Relaxed structures: Fm-3m ScS(100) on Cmcm CrB(010)

5 cells of ScS(100) on 8 of CrB(010), with [031] along [101]; the film is strained by −0.2% and −0.4% in the plane and +0.3% along its normal. The learned potential PET-MAD placed the film on the substrate, for up to three pairs of terminations. DFT then relaxed up to 6 Å on each side of the interface, with the rest of the substrate held and the rest of the film rigid, and the same atoms of each slab alone.

The interface (48 B, 48 Cr, 25 S and 25 Sc atoms), relaxed in r2SCAN+rVV10:
146
Lattice="5.7972 5.8094 0 -5.7972 5.8094 0 0 0 35.84" pbc="T T F"
Cr -0.726 2.903 6.639
Cr 2.173 2.903 6.639
Cr -3.624 5.808 6.639
Cr -0.726 5.808 6.639
Cr 2.173 5.808 6.639
Cr 5.071 5.808 6.639
Cr -0.726 8.712 6.639
Cr 2.173 8.712 6.639
B 0.725 1.45 7.069
B -2.173 4.355 7.069
B 0.725 4.355 7.069
B 3.624 4.355 7.069
B -2.173 7.259 7.069
B 0.725 7.259 7.069
B 3.624 7.259 7.069
B 0.725 10.164 7.069
B -0.725 1.452 8.154
B -3.623 4.357 8.154
B -0.725 4.357 8.154
B 2.174 4.357 8.154
B -3.623 7.261 8.154
B -0.725 7.261 8.154
B 2.174 7.261 8.154
B -0.725 10.166 8.154
Cr -2.173 2.907 8.8
Cr 0.726 2.907 8.8
Cr -5.072 5.811 8.8
Cr -2.173 5.811 8.8
Cr 0.726 5.811 8.8
Cr 3.624 5.811 8.8
Cr -2.173 8.716 8.8
Cr 0.726 8.716 8.8
Cr -0.724 1.453 10.404
Cr -3.622 4.357 10.404
Cr -0.724 4.357 10.404
Cr 2.175 4.357 10.404
Cr -3.622 7.262 10.404
Cr -0.724 7.262 10.404
Cr 2.175 7.262 10.404
Cr -0.724 10.167 10.404
B -2.174 2.905 11.027
B 0.725 2.905 11.027
B -5.073 5.809 11.027
B -2.174 5.809 11.027
B 0.725 5.809 11.027
B 3.623 5.809 11.027
B -2.174 8.714 11.027
B 0.725 8.714 11.027
B -0.725 2.905 12.043
B 2.174 2.905 12.043
B -3.623 5.809 12.043
B -0.725 5.809 12.043
B 2.174 5.809 12.043
B 5.073 5.809 12.043
B -0.725 8.714 12.043
B 2.174 8.714 12.043
Cr 0.721 1.454 12.675
Cr -2.172 4.357 12.677
Cr 0.724 4.357 12.693
Cr 3.621 4.357 12.679
Cr -2.174 7.262 12.673
Cr 0.728 7.26 12.68
Cr 3.623 7.262 12.68
Cr 0.724 10.166 12.655
Cr -0.725 2.932 14.3
Cr 2.151 2.911 14.297
Cr -3.618 5.835 14.252
Cr -0.701 5.81 14.303
Cr 2.168 5.785 14.309
Cr 5.04 5.804 14.26
Cr -0.728 8.688 14.261
Cr 2.199 8.713 14.268
B 0.693 1.461 14.926
B -2.153 4.389 14.943
B -2.175 7.263 14.932
B 3.619 7.259 14.948
B 0.722 10.162 14.857
B 3.601 4.325 14.952
B 0.721 4.359 15.022
B 0.753 7.256 14.953
B -3.626 4.437 15.858
B -3.677 7.256 15.928
B -0.721 10.086 15.876
B -0.762 1.474 15.951
B 2.211 7.233 15.976
B -0.678 7.274 15.95
B 2.18 4.314 16.055
B -0.742 4.403 16.053
Cr -5.158 5.768 16.405
Cr 0.818 8.767 16.444
Cr -2.231 2.962 16.513
Cr 3.682 5.75 16.522
Cr -2.212 5.886 16.516
Cr -2.156 8.639 16.521
Cr 0.671 2.871 16.568
Cr 0.764 5.832 16.589
S -3.484 3.615 18.561
Sc 2.376 3.967 18.648
S 4.736 5.115 18.623
S -2.245 7.258 18.554
Sc -1.094 4.721 18.67
S 0.167 2.555 18.843
Sc -4.449 6.106 18.835
Sc 3.43 7.231 18.835
Sc -0.057 8.422 18.834
S 1.064 6.114 18.882
Sc -3.455 3.737 21.207
Sc 4.693 4.971 21.226
Sc 0.051 2.626 21.342
S 2.385 3.771 21.332
S -1.145 4.917 21.336
Sc -2.275 7.246 21.252
S -4.585 6.082 21.384
Sc 1.184 6.072 21.37
S 3.516 7.255 21.384
S 0.029 8.429 21.384
S 0.04 2.605 23.958
S -3.438 3.767 23.958
Sc 2.359 3.767 23.958
Sc -1.12 4.928 23.958
S 4.678 4.928 23.958
Sc -4.598 6.09 23.958
S 1.199 6.09 23.958
S -2.279 7.252 23.958
Sc 3.518 7.252 23.958
Sc 0.04 8.414 23.958
S 2.357 3.761 26.503
S -1.122 4.923 26.503
S -4.6 6.085 26.503
S 3.516 7.247 26.503
S 0.038 8.409 26.503
Sc 0.039 2.6 26.587
Sc -3.439 3.762 26.587
Sc 4.677 4.924 26.587
Sc 1.199 6.086 26.587
Sc -2.279 7.248 26.587
Sc 2.356 3.761 28.966
Sc -1.122 4.923 28.966
Sc -4.601 6.085 28.966
Sc 3.516 7.247 28.966
Sc 0.037 8.409 28.966
S 0.037 2.599 29.274
S -3.441 3.761 29.274
S 4.675 4.923 29.274
S 1.197 6.085 29.274
S -2.282 7.247 29.274

The strained slab of Fm-3m ScS(100) alone (25 S and 25 Sc atoms), relaxed in r2SCAN+rVV10:
50
Lattice="5.7972 5.8094 0 -5.7972 5.8094 0 0 0 24" pbc="T T F"
S 0.026 2.61 6.641
S -3.452 3.772 6.641
S 4.664 4.934 6.641
S 1.185 6.096 6.641
S -2.293 7.258 6.641
Sc 2.345 3.772 6.977
Sc -1.134 4.934 6.977
Sc -4.612 6.096 6.977
Sc 3.504 7.258 6.977
Sc 0.026 8.42 6.977
Sc 0.026 2.611 9.319
Sc -3.452 3.773 9.319
Sc 4.665 4.935 9.319
Sc 1.186 6.097 9.319
Sc -2.292 7.259 9.319
S 2.345 3.773 9.447
S -1.133 4.935 9.447
S -4.611 6.097 9.447
S 3.505 7.259 9.447
S 0.027 8.421 9.447
S 0.027 2.615 12.004
S -3.451 3.776 12.004
Sc 2.346 3.776 12.004
Sc -1.132 4.938 12.004
S 4.665 4.938 12.004
Sc -4.611 6.1 12.004
S 1.187 6.1 12.004
S -2.292 7.262 12.004
Sc 3.506 7.262 12.004
Sc 0.027 8.424 12.004
S 2.344 3.771 14.549
S -1.134 4.933 14.549
S -4.613 6.095 14.549
S 3.503 7.257 14.549
S 0.025 8.419 14.549
Sc 0.027 2.61 14.633
Sc -3.452 3.772 14.633
Sc 4.665 4.934 14.633
Sc 1.186 6.096 14.633
Sc -2.292 7.258 14.633
Sc 2.343 3.771 17.012
Sc -1.135 4.933 17.012
Sc -4.613 6.095 17.012
Sc 3.503 7.257 17.012
Sc 0.025 8.419 17.012
S 0.025 2.609 17.32
S -3.454 3.771 17.32
S 4.662 4.933 17.32
S 1.184 6.094 17.32
S -2.294 7.256 17.32

The interface (48 B, 48 Cr, 25 S and 25 Sc atoms), relaxed in r2SCAN+rVV10:
146
Lattice="5.7972 5.8094 0 -5.7972 5.8094 0 0 0 38.4" pbc="T T F"
B -0.722 2.905 7.359
B 2.176 2.904 7.359
B -3.621 5.809 7.359
B -0.722 5.809 7.359
B 2.176 5.809 7.359
B 5.075 5.809 7.359
B -0.722 8.714 7.359
B 2.176 8.714 7.359
Cr 0.727 1.452 7.71
Cr -2.172 4.357 7.71
Cr 0.727 4.357 7.71
Cr 3.625 4.357 7.71
Cr -2.172 7.262 7.71
Cr 0.727 7.262 7.71
Cr 3.625 7.262 7.71
Cr 0.727 10.166 7.71
Cr -0.725 2.903 9.436
Cr 2.174 2.903 9.436
Cr -3.623 5.808 9.436
Cr -0.725 5.808 9.436
Cr 2.174 5.808 9.436
Cr 5.073 5.808 9.436
Cr -0.725 8.712 9.436
Cr 2.174 8.712 9.436
B 0.724 1.451 9.987
B -2.174 4.356 9.987
B 0.724 4.356 9.987
B 3.623 4.356 9.987
B -2.174 7.26 9.987
B 0.724 7.26 9.987
B 3.623 7.26 9.987
B 0.724 10.165 9.987
B -0.725 1.452 11.045
B -3.624 4.357 11.045
B -0.725 4.357 11.045
B 2.173 4.357 11.045
B -3.624 7.261 11.045
B -0.725 7.261 11.045
B 2.173 7.261 11.045
B -0.725 10.166 11.045
Cr -2.174 2.905 11.662
Cr 0.725 2.905 11.662
Cr -5.073 5.809 11.662
Cr -2.174 5.809 11.662
Cr 0.725 5.809 11.662
Cr 3.623 5.809 11.662
Cr -2.174 8.714 11.662
Cr 0.725 8.714 11.662
Cr -0.723 1.453 13.286
Cr -3.626 4.358 13.293
Cr -0.725 4.358 13.289
Cr 2.174 4.354 13.289
Cr -3.623 7.263 13.291
Cr -0.725 7.26 13.288
Cr 2.173 7.261 13.286
Cr -0.721 10.163 13.291
B -2.176 2.909 13.911
B 0.724 2.912 13.918
B -5.073 5.806 13.919
B -2.175 5.81 13.914
B 0.725 5.8 13.915
B 3.624 5.803 13.91
B -2.172 8.713 13.914
B 0.726 8.716 13.919
B -0.728 2.908 14.942
B 2.175 2.908 14.944
B -3.625 5.811 14.944
B -0.725 5.805 14.942
B 2.177 5.802 14.941
B 5.074 5.808 14.939
B -0.721 8.713 14.944
B 2.172 8.713 14.945
Cr 0.722 1.464 15.531
Cr -2.185 4.359 15.536
Cr 3.635 4.352 15.536
Cr 0.728 7.25 15.525
Cr -2.171 7.261 15.537
Cr 3.622 7.257 15.51
Cr 0.721 4.356 15.573
Cr 0.726 10.169 15.577
Cr -0.742 2.919 17.185
Cr 2.161 2.891 17.21
Cr -3.619 5.806 17.213
Cr -0.726 5.812 17.227
Cr 2.202 5.8 17.192
Cr 5.085 5.826 17.178
Cr -0.721 8.718 17.226
Cr 2.161 8.692 17.202
B -2.183 4.346 17.631
B 3.628 4.349 17.644
B -2.178 7.256 17.61
B 0.731 7.264 17.598
B 0.71 1.467 17.66
B 0.735 4.365 17.747
B 3.618 7.25 17.701
B 0.732 10.177 17.76
Sc 0.164 2.826 19.724
Sc -3.373 3.952 19.735
Sc 4.769 5.115 19.709
Sc 1.311 6.285 19.718
Sc -2.229 7.468 19.924
S 2.443 3.974 20.619
S -1.029 5.157 20.569
S -4.508 6.283 20.602
S 3.618 7.456 20.606
S 0.102 8.609 20.586
S 0.122 2.814 23.149
S -3.352 3.973 23.145
Sc 2.44 3.973 23.138
Sc -1.031 5.141 23.115
Sc -4.513 6.293 23.131
S -2.197 7.458 23.145
Sc 3.604 7.46 23.126
Sc 0.119 8.624 23.123
S 4.762 5.136 23.155
S 1.284 6.301 23.152
Sc 0.124 2.812 25.775
Sc -3.354 3.973 25.775
S 2.443 3.973 25.775
S -1.035 5.135 25.775
Sc 4.762 5.135 25.775
S -4.514 6.297 25.775
Sc 1.284 6.297 25.775
Sc -2.195 7.459 25.775
S 3.602 7.459 25.775
S 0.124 8.621 25.775
S 0.122 2.806 28.319
S -3.356 3.968 28.319
S 4.76 5.13 28.319
S 1.281 6.292 28.319
S -2.197 7.454 28.319
Sc 2.443 3.969 28.403
Sc -1.036 5.131 28.403
Sc -4.514 6.293 28.403
Sc 3.602 7.455 28.403
Sc 0.124 8.617 28.403
Sc 0.122 2.806 30.782
Sc -3.357 3.968 30.782
Sc 4.759 5.13 30.782
Sc 1.281 6.292 30.782
Sc -2.197 7.454 30.782
S 2.441 3.968 31.091
S -1.038 5.13 31.091
S -4.516 6.292 31.091
S 3.6 7.453 31.091
S 0.122 8.615 31.091
